Relaxed point defects in PtCOI2 (C2/c)

Each is one defect in a periodic cell, named by the atoms that it adds and removes. Nearby atoms may have rearranged, and its site needn't be the most stable one. Unless it was free, the lattice is the bulk crystal's, which may come from another functional.

I in place of one Pt atom (C12I25O12Pt11, charge -1), loosely relaxed in r2SCAN+rVV10:
60
Lattice="10.647 0 0.1501 -4.9834 0 11.9057 5.3235 -13.2522 0.0751" pbc="T T T"
O 10.831 -13.178 0.53
I 14.292 -12.132 0.927
I 9.418 -7.703 1.088
Pt 6.76 -3.628 1.124
I 4.122 -3.406 1.101
C 3.216 -8.332 1.209
Pt 12.038 -8.088 1.183
C 8.599 -3.768 1.203
I 7.264 -12.3 1.346
O 9.734 -3.887 1.309
O 4.342 -8.455 1.387
I 1.569 -6.148 2.803
I 6.88 -1.823 3.022
I 7.126 -10.244 3.253
I 6.447 -6.047 3.441
I 1.1 -1.766 3.397
I 11.656 -10.556 3.522
O 3.697 -8.366 4.883
O 8.929 -12.779 5.035
I 3.881 -12.175 5.139
C 4.813 -8.195 5.087
O 8.894 -3.918 5.119
C 10.064 -12.689 5.167
C 10.035 -3.845 5.215
Pt 1.221 -3.701 5.156
I 3.849 -3.382 5.195
Pt 11.897 -12.505 5.273
Pt 6.635 -7.942 5.261
I 9.25 -7.532 5.333
C 0.899 -9.349 6.933
Pt -1.011 -0.759 6.936
O 2.043 -9.288 6.986
I 1.652 -5.589 6.969
Pt 4.277 -5.264 7.024
C 0.824 -0.584 6.962
O 1.966 -0.492 6.989
Pt 9.707 -9.478 7.074
I 7.004 -1.075 7.08
I 7.069 -9.742 7.176
C 6.102 -5.037 7.164
O 7.23 -4.884 7.316
I -0.783 -2.678 8.722
I 9.946 -11.402 8.834
I 4.411 -7.167 8.837
I 3.879 -11.385 9.249
I 4.13 -2.846 9.299
I 9.297 -7.124 9.471
O 1.59 -0.067 9.769
C 2.565 -0.359 10.301
Pt 4.241 -0.76 10.923
O 1.023 -9.285 11.047
Pt 4.007 -9.542 11.129
C 2.164 -9.384 11.088
I 1.415 -5.43 11.118
Pt -1.223 -5.204 11.104
O 6.444 -5.054 11.071
I -3.837 -1.268 11.131
I 6.62 -9.901 11.216
C 7.586 -5.086 11.165
C -0.46 -0.247 11.88

C in place of one O atom (C13I24O11Pt12, charge +2), loosely relaxed in r2SCAN+rVV10:
60
Lattice="10.647 0 0.1501 -4.9834 0 11.9057 5.3235 -13.2522 0.0751" pbc="T T T"
I 9.075 -8.099 0.794
I 4.183 -3.328 1.05
Pt 6.878 -12.366 1.084
C 2.929 -8.249 1.086
Pt 11.736 -8.17 1.057
C 8.658 -3.728 1.094
Pt 6.812 -3.605 1.052
C 8.705 -12.595 1.224
I 14.874 -12.162 1.178
O 4.065 -8.312 1.22
O 9.8 -3.779 1.165
O 9.832 -12.764 1.351
I 11.865 -6.142 2.716
I 6.972 -10.519 2.924
I 6.972 -1.732 2.865
I 6.673 -6.086 3.332
I 1.256 -1.751 3.322
I 11.901 -10.545 3.537
O 3.801 -8.211 4.763
C 4.927 -8.138 4.958
C -0.481 -3.784 5.033
I 4.08 -12.319 5.087
Pt 6.768 -7.994 5.143
O 9.028 -3.884 5.09
Pt 1.36 -3.646 5.13
O 9.094 -12.682 5.175
C 10.238 -12.619 5.232
I 9.381 -7.712 5.163
I 3.997 -3.467 5.178
Pt 12.079 -12.502 5.281
C 1.029 -9.192 6.911
O 2.168 -9.09 6.884
I 1.672 -5.467 7.006
I 7.138 -1.174 6.977
Pt -0.889 -0.799 7.012
I 7.186 -9.727 7.105
Pt 9.825 -9.398 7.139
Pt 4.317 -5.248 7.102
C 6.155 -5.067 7.217
C 0.944 -0.561 7.175
O 7.29 -4.931 7.3
O 2.066 -0.374 7.318
I 4.113 -11.411 8.749
I -0.78 -2.712 8.813
I 4.411 -7.151 8.907
I 10.109 -11.054 9.198
I 4.092 -2.647 9.335
I 9.258 -7.061 9.452
C 0.94 -10.208 10.056
C 2.072 -10.032 10.508
Pt 3.958 -10.007 10.883
O 1.265 -0.479 10.864
O 6.484 -4.845 10.959
I -3.763 -0.955 11.046
C 2.4 -0.584 11.001
Pt -1.2 -5.168 11.093
C 7.614 -4.96 11.107
Pt 4.236 -0.728 11.123
I 6.617 -10.155 11.248
I 1.43 -5.521 11.172

C in place of one I atom (C13I23O12Pt12, charge +1), loosely relaxed in r2SCAN+rVV10:
60
Lattice="10.647 0 0.1501 -4.9834 0 11.9057 5.3235 -13.2522 0.0751" pbc="T T T"
I 4.231 -3.228 0.927
Pt 6.83 -12.485 1.092
C 3.397 -8.265 1.074
O 4.539 -8.33 1.145
I 9.56 -7.851 1.097
Pt 6.855 -3.571 1.062
C 8.663 -12.6 1.243
I 14.844 -12.257 1.163
Pt 12.201 -8.138 1.155
C 8.682 -3.806 1.191
O 9.814 -3.951 1.3
O 9.8 -12.674 1.381
I 1.7 -6.16 2.745
I 6.829 -10.561 2.883
I 6.998 -1.73 2.942
I 6.582 -6.134 3.309
I 1.105 -1.717 3.38
I 12.134 -10.485 3.51
O 9.022 -12.594 4.717
C 10.144 -12.493 4.862
O 3.741 -8.325 4.969
O 8.998 -4.005 5.041
C 4.877 -8.189 5.053
C 10.137 -3.909 5.127
Pt 1.323 -3.726 5.076
I 3.961 -3.436 5.105
Pt 12.115 -12.484 5.206
Pt 6.709 -8.013 5.16
I 9.348 -7.743 5.239
C 3.145 -12.867 5.683
C 0.594 -0.373 6.677
O 1.71 -0.14 6.695
Pt -1.262 -0.728 6.765
I 1.722 -5.588 6.899
Pt 4.352 -5.251 6.999
I 7.047 -9.8 7.056
Pt 9.681 -9.596 7.096
C 0.87 -9.456 7.073
C 6.179 -5.051 7.146
I 6.733 -1.151 7.097
O 2.009 -9.374 7.181
O 7.311 -4.916 7.279
I -0.679 -2.589 8.565
I 9.768 -11.564 8.847
I 4.473 -7.135 8.84
I 4.12 -2.658 9.209
I 4.051 -11.594 9.345
I 9.388 -7.113 9.46
O 1.236 -9.336 10.876
O 1.247 -0.516 10.894
C 2.37 -9.45 10.994
Pt -1.122 -5.137 11.039
O 6.549 -4.905 10.985
C 2.384 -0.638 10.979
Pt 4.204 -9.657 11.121
I 1.517 -5.383 11.064
C 7.688 -4.994 11.09
I -3.801 -1.121 11.083
Pt 4.22 -0.821 11.091
I 6.825 -10.006 11.226

C in place of one I atom (C13I23O12Pt12, charge -1), loosely relaxed in r2SCAN+rVV10:
60
Lattice="10.647 0 0.1501 -4.9834 0 11.9057 5.3235 -13.2522 0.0751" pbc="T T T"
Pt 6.883 -12.51 1.016
I 4.252 -3.299 0.978
C 8.722 -12.659 1.134
I 14.903 -12.252 1.113
C 3.362 -8.264 1.094
Pt 12.179 -8.073 1.124
I 9.567 -7.695 1.055
Pt 6.886 -3.596 1.136
O 9.861 -12.731 1.248
O 4.499 -8.364 1.205
C 8.713 -3.78 1.266
O 9.851 -3.909 1.36
I 6.95 -10.552 2.773
I 1.722 -6.138 2.771
I 6.988 -1.621 2.935
I 1.152 -1.702 3.325
I 12.305 -10.699 3.417
I 6.56 -6.122 3.361
O 9.003 -12.652 4.757
O 3.751 -8.363 4.947
C 10.121 -12.524 4.982
C 4.887 -8.244 5.04
O 9.008 -3.951 5.006
C -0.505 -3.832 4.978
Pt 6.72 -8.076 5.14
Pt 1.328 -3.646 5.08
I 3.955 -3.355 5.124
I 9.364 -7.828 5.184
Pt 12.063 -12.542 5.335
C 3.071 -12.484 6.086
C 0.505 -0.32 6.675
O 1.638 -0.125 6.699
Pt -1.309 -0.699 6.847
I 1.735 -5.517 6.919
I 7.067 -9.915 6.998
C 0.881 -9.444 7.042
Pt 4.365 -5.22 6.969
I 6.754 -1.295 7.045
Pt 9.7 -9.659 7.068
C 6.203 -5.072 7.075
O 2.007 -9.261 7.151
O 7.343 -5.008 7.187
I -0.735 -2.733 8.557
I 4.514 -7.142 8.762
I 9.791 -11.564 8.877
I 3.937 -11.45 9.278
I 3.996 -2.788 9.321
I 9.382 -7.146 9.436
O 1.171 -9.318 10.928
O 1.236 -0.49 10.853
C 2.31 -9.411 11.036
O 6.585 -4.881 10.962
I -3.81 -1.152 11.012
C 2.369 -0.627 10.972
Pt 4.143 -9.583 11.128
Pt -1.099 -5.188 11.061
C 7.722 -4.994 11.075
Pt 4.198 -0.842 11.091
I 6.771 -9.932 11.185
I 1.524 -5.525 11.177

Pt in place of one O atom (C12I24O11Pt13, charge +2), relaxed in r2SCAN+rVV10:
60
Lattice="10.647 0 0.1501 -4.9834 0 11.9057 5.3235 -13.2522 0.0751" pbc="T T T"
Pt 6.771 -12.493 0.993
I 9.393 -7.732 1.043
I 4.174 -3.437 1.04
C 8.599 -12.706 1.132
I 14.79 -12.183 1.075
Pt 6.766 -3.891 1.117
C 3.189 -8.318 1.166
Pt 12.014 -8.12 1.154
C 8.616 -4.006 1.248
O 9.729 -12.841 1.267
O 4.329 -8.402 1.284
O 9.752 -4.006 1.388
I 1.542 -6.147 2.732
I 6.915 -1.836 2.747
I 6.928 -10.559 2.759
I 1.199 -1.711 3.254
I 11.855 -10.693 3.381
I 6.611 -6.188 3.439
O 3.857 -8.396 4.775
C -0.512 -3.812 4.916
O 8.991 -12.802 4.997
C 4.979 -8.326 4.995
O 8.997 -3.921 4.968
Pt 1.321 -3.634 5.03
C 10.134 -12.757 5.059
I 3.954 -12.292 5.117
I 9.439 -7.923 5.069
I 3.948 -3.312 5.134
Pt 11.976 -12.618 5.154
Pt 6.816 -8.166 5.157
C 1.141 -9.327 6.823
O 2.283 -9.294 6.799
I 1.712 -5.54 6.833
Pt 4.338 -5.194 6.948
I 7.007 -1.18 6.975
Pt -1.009 -0.824 6.962
I 7.313 -9.918 7.11
Pt 9.941 -9.489 7.108
C 6.167 -5.01 7.069
C 0.812 -0.568 7.131
O 7.305 -4.931 7.195
O 1.934 -0.39 7.29
I 4.537 -7.127 8.715
I -0.866 -2.723 8.766
I 3.893 -11.49 9.287
I 9.111 -7.051 9.375
I 3.867 -2.846 9.44
I 10.41 -10.563 9.503
Pt 0.693 -8.231 10.275
C 2.263 -8.972 10.765
I 1.359 -5.611 10.863
O 1.114 -0.505 10.903
Pt 3.923 -9.533 11.042
Pt -1.279 -5.174 11.037
I -3.934 -1.111 10.987
C 2.248 -0.633 11.013
Pt 4.078 -0.841 11.122
C 7.529 -4.953 11.222
O 6.392 -4.85 11.154
I 6.591 -10.037 11.283

Pt in place of one O atom (C12I24O11Pt13, charge +1, atomic moments summing to 0.8 μB), relaxed in r2SCAN+rVV10:
60
Lattice="10.647 0 0.1501 -4.9834 0 11.9057 5.3235 -13.2522 0.0751" pbc="T T T"
Pt 6.786 -12.454 1.009
I 9.375 -7.754 0.998
I 4.175 -3.374 0.991
C 8.616 -12.653 1.13
I 14.803 -12.15 1.09
Pt 6.79 -3.728 1.066
O 9.75 -12.782 1.245
C 3.174 -8.303 1.208
Pt 12 -8.106 1.166
C 8.629 -3.878 1.183
O 4.31 -8.401 1.35
O 9.767 -3.932 1.305
I 1.528 -6.102 2.713
I 6.932 -10.541 2.801
I 6.92 -1.729 2.764
I 1.21 -1.7 3.287
I 6.575 -6.127 3.423
I 11.816 -10.634 3.456
O 3.814 -8.362 4.755
C -0.494 -3.794 4.95
C 4.937 -8.279 4.972
O 9.017 -3.908 4.992
O 8.974 -12.776 5.072
C 10.116 -12.707 5.147
I 3.942 -12.271 5.145
Pt 6.768 -8.095 5.149
I 9.389 -7.784 5.118
Pt 1.339 -3.615 5.071
I 3.971 -3.319 5.144
Pt 11.954 -12.561 5.232
C 1.08 -9.336 6.793
O 2.222 -9.26 6.803
I 1.722 -5.488 6.914
I 7.248 -9.914 7.036
Pt 9.881 -9.53 7.019
Pt 4.356 -5.194 6.979
I 7.01 -1.171 7.005
Pt -1.005 -0.836 6.96
C 6.188 -5.041 7.096
C 0.814 -0.578 7.129
O 7.327 -4.976 7.223
O 1.935 -0.391 7.29
I 4.517 -7.139 8.737
I -0.86 -2.743 8.758
I 3.94 -11.524 9.244
I 10.264 -10.994 9.189
I 3.946 -2.751 9.365
I 9.187 -7.195 9.484
Pt 0.62 -8.723 10.19
C 2.239 -9.231 10.718
O 1.145 -0.498 10.87
Pt 3.967 -9.596 11.023
O 6.446 -4.828 11.04
I -3.903 -1.084 11.013
C 2.281 -0.604 10.984
I 1.38 -5.654 11.147
Pt -1.237 -5.239 11.091
Pt 4.112 -0.79 11.104
C 7.576 -4.973 11.158
I 6.663 -10.041 11.295

Pt in place of one I atom (C12I23O12Pt13, charge -1), relaxed in r2SCAN+rVV10:
60
Lattice="10.647 0 0.1501 -4.9834 0 11.9057 5.3235 -13.2522 0.0751" pbc="T T T"
I 9.561 -7.916 0.886
Pt 6.855 -12.369 1.022
C 3.385 -8.254 1.04
C 8.698 -3.851 1.05
Pt 6.86 -3.707 0.975
I 4.222 -3.434 0.97
I 14.876 -12.099 1.123
O 4.526 -8.334 1.144
Pt 12.198 -8.131 1.051
O 9.839 -3.932 1.133
C 8.684 -12.555 1.158
O 9.814 -12.687 1.306
I 1.634 -6.166 2.676
I 7.005 -1.724 2.691
I 6.937 -10.52 2.882
I 1.078 -1.683 3.31
I 6.506 -6.058 3.382
I 11.785 -10.476 3.501
O 8.953 -12.878 4.859
O 3.676 -8.262 4.921
C 10.091 -12.768 4.951
C 4.813 -8.168 5.04
C -0.558 -3.789 5.013
Pt 11.909 -12.525 5.148
O 8.954 -3.924 5.066
Pt 1.269 -3.591 5.105
I 3.901 -3.323 5.148
Pt 6.647 -7.999 5.15
I 9.276 -7.696 5.21
I 3.801 -11.96 5.477
I 6.972 -1.396 6.618
I 1.658 -5.454 6.948
I 7.033 -9.891 6.967
Pt 9.678 -9.623 6.991
Pt 4.295 -5.191 7.004
C 11.506 -9.427 7.133
O 1.989 -9.299 7.133
C 6.127 -5.04 7.143
O 7.263 -4.957 7.287
Pt -1.347 -0.448 7.362
O 1.545 -0.047 7.952
C 5.74 -12.98 8.188
I 9.869 -11.681 8.612
I 4.458 -7.166 8.747
I -1.012 -2.566 8.843
Pt 4.616 -11.776 9.103
I 4.018 -2.64 9.332
I 9.402 -7.2 9.361
O 1.531 -9.795 10.23
C 2.67 -9.883 10.406
Pt 4.461 -9.867 10.784
O 6.562 -4.906 10.848
I -3.807 -0.879 10.902
Pt -1.134 -5.285 11.008
C 7.689 -5.055 10.997
O 1.201 -0.56 11.043
I 7.041 -10.069 11.135
I 1.489 -5.652 11.12
Pt 4.191 -0.692 11.089
C 2.347 -0.596 11.07

Pt in place of one I atom (C12I23O12Pt13, charge -2, atomic moments summing to 0.8 μB), relaxed in r2SCAN+rVV10:
60
Lattice="10.647 0 0.1501 -4.9834 0 11.9057 5.3235 -13.2522 0.0751" pbc="T T T"
I 9.539 -8.031 0.856
Pt 6.831 -3.635 1.042
I 4.186 -3.39 1.015
Pt 6.825 -12.353 1.082
Pt 12.178 -8.098 1.114
C 8.669 -3.779 1.096
C 8.657 -12.508 1.188
I 14.841 -12.115 1.186
C 3.359 -8.177 1.163
O 9.81 -3.866 1.172
O 9.793 -12.628 1.297
O 4.5 -8.235 1.289
I 1.499 -6.08 2.69
I 6.947 -1.664 2.787
I 6.864 -10.482 2.938
I 6.536 -5.941 3.386
I 1.082 -1.654 3.369
I 11.723 -10.497 3.473
O 8.897 -12.849 4.91
O 3.522 -8.21 4.866
C 10.032 -12.734 5.033
C 4.664 -8.157 4.997
Pt 6.494 -7.974 5.118
C -0.559 -3.73 5.113
Pt 11.848 -12.472 5.214
O 8.949 -3.838 5.183
Pt 1.273 -3.554 5.174
I 3.905 -3.273 5.203
I 9.119 -7.766 5.317
I 3.758 -11.929 5.453
I 6.932 -1.251 6.801
I 1.677 -5.452 6.977
Pt 4.316 -5.173 7.04
I 6.844 -9.933 7.054
Pt 9.525 -9.707 7.098
O 1.837 -9.267 7.069
C 11.354 -9.461 7.157
C 6.147 -5.016 7.189
O 7.281 -4.928 7.341
Pt -1.218 -0.43 7.344
O 1.719 -0.481 7.362
C 6.051 -13.17 7.754
I 9.673 -11.809 8.685
Pt 5.331 -11.663 8.7
I 4.457 -7.164 8.783
I -0.918 -2.515 8.893
I 9.431 -7.16 9.385
I 4.011 -2.698 9.415
O 1.808 -10.303 9.825
C 2.935 -10.179 10.053
Pt 4.657 -9.914 10.565
O 6.555 -4.924 10.892
Pt -1.134 -5.245 11.047
C 7.687 -5.053 11.035
I -3.828 -0.924 10.999
O 1.186 -0.484 11.012
Pt 4.167 -0.716 11.148
C 2.326 -0.584 11.089
I 7.208 -10.008 11.155
I 1.49 -5.567 11.154

B in place of one C atom (BC11I24O12Pt12, charge -1), loosely relaxed in r2SCAN+rVV10:
60
Lattice="10.647 0 0.1501 -4.9834 0 11.9057 5.3235 -13.2522 0.0751" pbc="T T T"
Pt 6.85 -12.389 0.981
I 9.524 -7.792 0.965
Pt 6.82 -3.673 1.031
I 4.191 -3.373 0.963
C 8.682 -12.562 1.099
I 14.871 -12.081 1.058
Pt 12.149 -8.042 1.141
C 8.655 -3.849 1.117
O 9.817 -12.689 1.215
C 3.334 -8.213 1.167
O 9.794 -3.931 1.217
O 4.464 -8.307 1.331
I 6.98 -1.692 2.735
I 6.953 -10.517 2.845
I 1.585 -6.11 2.765
I 1.218 -1.697 3.294
I 6.514 -6.093 3.427
I 11.827 -10.54 3.46
O 3.678 -8.347 4.922
O 8.989 -12.751 4.992
C 4.812 -8.233 5.05
O 9.037 -3.921 4.994
C -0.475 -3.805 4.964
C 10.127 -12.657 5.1
I 3.942 -12.22 5.11
Pt 1.356 -3.62 5.094
Pt 11.961 -12.495 5.201
Pt 6.642 -8.039 5.175
I 3.981 -3.319 5.201
I 9.276 -7.738 5.255
I 7.021 -1.159 6.938
Pt -1.002 -0.829 6.894
I 7.025 -9.932 7.012
I 1.7 -5.493 6.951
C 0.824 -0.628 7.029
Pt 9.652 -9.627 7.085
O 1.974 -9.313 7.132
Pt 4.338 -5.232 7.05
C 11.484 -9.432 7.198
C 6.166 -5.075 7.184
O 1.959 -0.511 7.153
O 7.304 -4.956 7.282
I -0.863 -2.742 8.685
I 9.815 -11.624 8.76
I 4.411 -7.207 8.816
I 3.979 -11.487 9.246
I 9.348 -7.115 9.341
I 4.007 -2.733 9.378
O 1.07 -9.25 10.817
B 2.283 -9.386 10.883
O 6.514 -4.921 10.888
O 1.202 -0.476 10.856
Pt 4.211 -9.583 10.982
Pt -1.173 -5.24 11.026
C 7.648 -5.039 11.017
I -3.838 -1.016 10.996
C 2.339 -0.566 10.979
Pt 4.172 -0.738 11.092
I 6.964 -9.931 11.191
I 1.436 -5.654 11.193

B in place of one C atom (BC11I24O12Pt12, charge +1), relaxed in r2SCAN+rVV10:
60
Lattice="10.647 0 0.1501 -4.9834 0 11.9057 5.3235 -13.2522 0.0751" pbc="T T T"
I 9.618 -7.535 0.816
Pt 6.867 -12.475 1.017
Pt 6.754 -3.686 1.019
I 4.112 -3.48 0.951
C 8.702 -12.651 1.085
I 14.887 -12.172 1.125
Pt 12.223 -7.924 1.111
C 8.595 -3.773 1.114
O 9.844 -12.734 1.157
C 3.392 -8.18 1.238
O 9.737 -3.823 1.203
O 4.505 -8.337 1.455
I 7.079 -10.537 2.763
I 1.572 -6.053 2.79
I 6.832 -1.729 2.778
I 11.834 -10.573 3.376
I 6.588 -6.075 3.431
I 1.271 -1.775 3.374
O 3.707 -8.335 4.8
O 9.011 -12.797 4.992
C 4.841 -8.242 4.952
C 10.147 -12.668 5.081
I 3.969 -12.179 5.128
Pt 6.672 -8.073 5.13
O 8.951 -3.866 5.105
C -0.557 -3.798 5.058
Pt 11.981 -12.472 5.181
I 9.307 -7.823 5.187
Pt 1.286 -3.692 5.172
I 3.924 -3.499 5.25
I 7.026 -10.03 6.894
Pt -1.004 -0.764 6.932
I 7.013 -1.058 6.977
Pt 9.649 -9.659 7.071
O 1.975 -9.374 7.079
I 1.589 -5.535 7.06
C 0.83 -0.593 7.05
C 11.482 -9.482 7.169
Pt 4.22 -5.263 7.219
O 1.968 -0.5 7.158
C 6.06 -5.036 7.349
O 7.192 -4.883 7.443
I 4.544 -7.541 8.591
I -0.859 -2.641 8.764
I 9.804 -11.561 8.863
I 3.986 -11.432 9.341
I 3.952 -2.711 9.344
I 9.318 -7.253 9.359
Pt 4.343 -9.277 10.746
O 6.515 -4.934 10.743
B 2.381 -9.248 10.809
O 1.207 -0.421 10.842
O 1.165 -9.209 10.866
C 7.64 -5.076 10.918
Pt -1.188 -5.31 10.97
I -3.852 -1.099 11.026
C 2.339 -0.544 10.976
Pt 4.17 -0.758 11.096
I 7.014 -9.832 11.208
I 1.431 -5.661 11.186

B in place of one C atom (BC11I24O12Pt12, charge +3), relaxed in r2SCAN+rVV10:
60
Lattice="10.647 0 0.1501 -4.9834 0 11.9057 5.3235 -13.2522 0.0751" pbc="T T T"
I 9.609 -7.52 0.73
Pt 6.855 -12.496 0.986
I 4.077 -3.48 0.975
C 8.691 -12.707 1.105
I 14.877 -12.181 1.108
Pt 12.205 -7.923 1.099
C 8.564 -3.815 1.131
Pt 6.717 -3.703 1.059
O 9.822 -12.818 1.24
C 3.376 -8.176 1.237
O 9.705 -3.874 1.205
O 4.493 -8.329 1.425
I 7.096 -10.539 2.686
I 1.526 -6.061 2.771
I 6.858 -1.793 2.844
I 11.853 -10.569 3.344
I 1.227 -1.827 3.4
I 6.651 -6.094 3.491
O 3.768 -8.348 4.813
O 9.03 -12.797 4.918
C 10.158 -12.64 5.044
C 4.903 -8.28 4.955
I 3.981 -12.16 5.127
Pt 6.743 -8.14 5.117
C -0.587 -3.824 5.124
Pt 11.99 -12.417 5.187
I 9.385 -7.913 5.207
O 8.919 -3.876 5.198
Pt 1.26 -3.727 5.205
I 3.896 -3.535 5.261
I 7.085 -10.132 6.834
I 6.989 -0.935 7.044
Pt -1.012 -0.716 6.958
C 0.833 -0.603 7.02
Pt 9.695 -9.72 7.112
C 0.878 -9.484 7.121
I 1.586 -5.553 7.102
O 1.975 -0.536 7.087
O 2.011 -9.344 7.203
Pt 4.215 -5.267 7.242
C 6.044 -4.944 7.362
O 7.163 -4.721 7.449
I 4.736 -7.547 8.527
I -0.873 -2.585 8.789
I 9.824 -11.608 8.911
I 9.221 -7.159 9.318
I 4.01 -11.472 9.384
I 3.873 -2.7 9.351
O 1.209 -9.018 10.518
Pt 4.383 -9.228 10.622
B 2.421 -9.128 10.559
O 6.469 -4.88 10.761
C 7.59 -5.036 10.939
O 1.169 -0.415 10.925
Pt -1.238 -5.306 11.003
C 2.298 -0.564 11.041
I 7.057 -9.774 11.143
I -3.891 -1.174 11.073
Pt 4.131 -0.812 11.146
I 1.382 -5.671 11.237

B in place of one C atom (BC11I24O12Pt12, atomic moments summing to 0.8 μB), loosely relaxed in r2SCAN+rVV10:
60
Lattice="10.647 0 0.1501 -4.9834 0 11.9057 5.3235 -13.2522 0.0751" pbc="T T T"
I 9.573 -7.706 0.93
Pt 6.857 -12.419 1.003
Pt 6.798 -3.697 1.009
I 4.174 -3.435 0.956
C 8.689 -12.595 1.105
I 14.893 -12.108 1.084
Pt 12.186 -8 1.13
C 8.633 -3.832 1.106
O 9.828 -12.698 1.201
C 3.369 -8.182 1.204
O 9.774 -3.904 1.2
O 4.494 -8.296 1.385
I 6.925 -1.72 2.735
I 7.007 -10.506 2.794
I 1.578 -6.091 2.801
I 1.23 -1.718 3.308
I 11.837 -10.543 3.429
I 6.536 -6.088 3.444
O 3.67 -8.329 4.901
O 8.998 -12.761 4.992
C 4.806 -8.229 5.026
O 8.997 -3.898 5.03
C -0.514 -3.798 4.994
C 10.135 -12.656 5.091
I 3.953 -12.209 5.123
Pt 6.637 -8.048 5.149
Pt 1.324 -3.624 5.116
Pt 11.969 -12.488 5.197
I 9.263 -7.771 5.23
I 3.941 -3.375 5.222
Pt -1.014 -0.801 6.9
I 7.004 -9.983 6.956
I 1.656 -5.506 6.992
I 7.01 -1.118 6.963
C 0.819 -0.622 7.037
Pt 9.637 -9.644 7.071
O 1.957 -9.332 7.127
Pt 4.291 -5.241 7.097
C 11.467 -9.448 7.193
C 6.123 -5.055 7.218
O 1.955 -0.51 7.153
O 7.26 -4.935 7.315
I 4.512 -7.334 8.724
I -0.872 -2.707 8.731
I 9.792 -11.6 8.807
I 3.98 -11.455 9.279
I 9.326 -7.199 9.36
I 3.994 -2.715 9.366
O 6.519 -4.941 10.844
Pt 4.286 -9.426 10.859
O 1.117 -9.267 10.857
B 2.335 -9.342 10.861
O 1.207 -0.453 10.861
Pt -1.17 -5.287 11.001
C 7.65 -5.073 10.981
I -3.84 -1.053 11.013
C 2.342 -0.556 10.982
Pt 4.174 -0.739 11.102
I 7.003 -9.862 11.189
I 1.445 -5.666 11.186

B in place of one C atom (BC11I24O12Pt12, charge +2, atomic moments summing to 0.7 μB), relaxed in r2SCAN+rVV10:
60
Lattice="10.647 0 0.1501 -4.9834 0 11.9057 5.3235 -13.2522 0.0751" pbc="T T T"
I 9.612 -7.538 0.795
Pt 6.832 -12.488 0.995
I 4.096 -3.484 0.965
C 8.67 -12.663 1.09
I 14.854 -12.184 1.112
Pt 12.217 -7.911 1.115
C 8.581 -3.799 1.143
Pt 6.737 -3.698 1.051
O 9.808 -12.743 1.196
C 3.389 -8.163 1.244
O 9.722 -3.852 1.238
O 4.506 -8.317 1.438
I 7.043 -10.532 2.71
I 1.576 -6.062 2.808
I 6.832 -1.752 2.801
I 11.857 -10.54 3.359
I 1.27 -1.775 3.381
I 6.626 -6.093 3.477
O 3.737 -8.346 4.84
O 9.019 -12.77 4.934
C 10.151 -12.634 5.045
C 4.874 -8.273 4.972
I 3.972 -12.161 5.124
Pt 6.711 -8.128 5.126
O 8.955 -3.856 5.122
C -0.552 -3.794 5.072
Pt 11.984 -12.43 5.172
I 9.351 -7.89 5.21
Pt 1.292 -3.688 5.177
I 3.927 -3.49 5.263
I 7.055 -10.1 6.874
Pt -1.011 -0.748 6.926
I 6.996 -1 6.984
C 0.828 -0.603 7.019
Pt 9.673 -9.714 7.099
I 1.602 -5.531 7.064
O 1.968 -0.521 7.109
C 11.504 -9.5 7.244
O 1.992 -9.375 7.181
Pt 4.233 -5.254 7.22
C 6.071 -5.005 7.324
O 7.203 -4.845 7.394
I 4.626 -7.529 8.564
I -0.884 -2.612 8.769
I 9.813 -11.612 8.892
I 9.274 -7.209 9.338
I 3.902 -2.701 9.337
I 4.013 -11.463 9.392
Pt 4.353 -9.26 10.706
B 2.392 -9.202 10.704
O 1.175 -9.133 10.7
O 6.502 -4.901 10.74
C 7.625 -5.054 10.915
O 1.161 -0.44 10.908
Pt -1.203 -5.307 10.984
C 2.292 -0.578 11.023
I 7.07 -9.732 11.136
I -3.894 -1.146 11.05
Pt 4.126 -0.803 11.131
I 1.417 -5.664 11.215
